Relaxed structures: Fddd TiGe2(010) on P63/mmc Ti(0001)

1 cell of TiGe2(010) on 3 of Ti(0001), with [10-1] along [1-100]; the film is strained by +1.2% and +0.6% in the plane and −0.1% along its normal. The learned potential PET-MAD placed the film on the substrate, for up to three pairs of terminations. DFT then relaxed up to 6 Å on each side of the interface, with the rest of the substrate held and the rest of the film rigid, and the same atoms of each slab alone.

The interface (12 Ge and 21 Ti atoms), relaxed in r2SCAN+rVV10:
33
Lattice="0 5.0749 0 -4.395 -2.5375 0 0 0 35.84" pbc="T T F"
Ti -2.939 -1.69 6.673
Ti -1.474 0.847 6.673
Ti -0.009 3.385 6.673
Ti -2.93 1.691 8.844
Ti 0 1.691 8.844
Ti -1.465 4.228 8.844
Ti -2.93 -1.692 11.203
Ti -1.465 0.846 11.203
Ti 0 3.383 11.203
Ti -1.46 -0.726 13.545
Ti -0.053 1.647 13.464
Ti -2.807 1.685 13.531
Ti -2.984 -1.623 15.644
Ti -4.334 0.809 15.609
Ti -1.467 0.865 16.266
Ge -1.447 3.36 17.676
Ge -3.7 2.144 17.886
Ti -3.564 -0.38 18.241
Ge -1.361 0.966 19.299
Ti -1.108 3.536 20.278
Ge -3.369 -0.361 20.895
Ge -3.35 2.209 21.588
Ti -1.16 0.956 22.169
Ge -1.146 3.49 23.015
Ge -3.343 -0.317 23.753
Ti -3.345 2.223 24.489
Ge -1.146 0.956 25.203
Ge -1.146 3.495 25.834
Ti -3.345 -0.312 26.508
Ge -3.345 2.225 27.463
Ge -1.151 0.949 28.072
Ti -1.138 3.484 28.546
Ge -3.343 -0.342 29.248

The strained slab of Fddd TiGe2(010) alone (12 Ge and 6 Ti atoms), relaxed in r2SCAN+rVV10:
18
Lattice="0 5.0749 0 -4.395 -2.5375 0 0 0 25.6" pbc="T T F"
Ge -1.074 3.324 6.877
Ti -3.215 -0.345 7.603
Ge -3.326 2.196 8.037
Ge -1.078 0.991 8.706
Ti -1.049 3.513 9.647
Ge -3.253 -0.309 10.325
Ge -3.257 2.236 10.981
Ti -1.059 0.973 11.624
Ge -1.058 3.508 12.434
Ge -3.255 -0.299 13.172
Ti -3.257 2.241 13.908
Ge -1.058 0.974 14.622
Ge -1.059 3.513 15.253
Ti -3.257 -0.294 15.927
Ge -3.257 2.243 16.882
Ge -1.063 0.967 17.491
Ti -1.05 3.502 17.965
Ge -3.255 -0.324 18.667
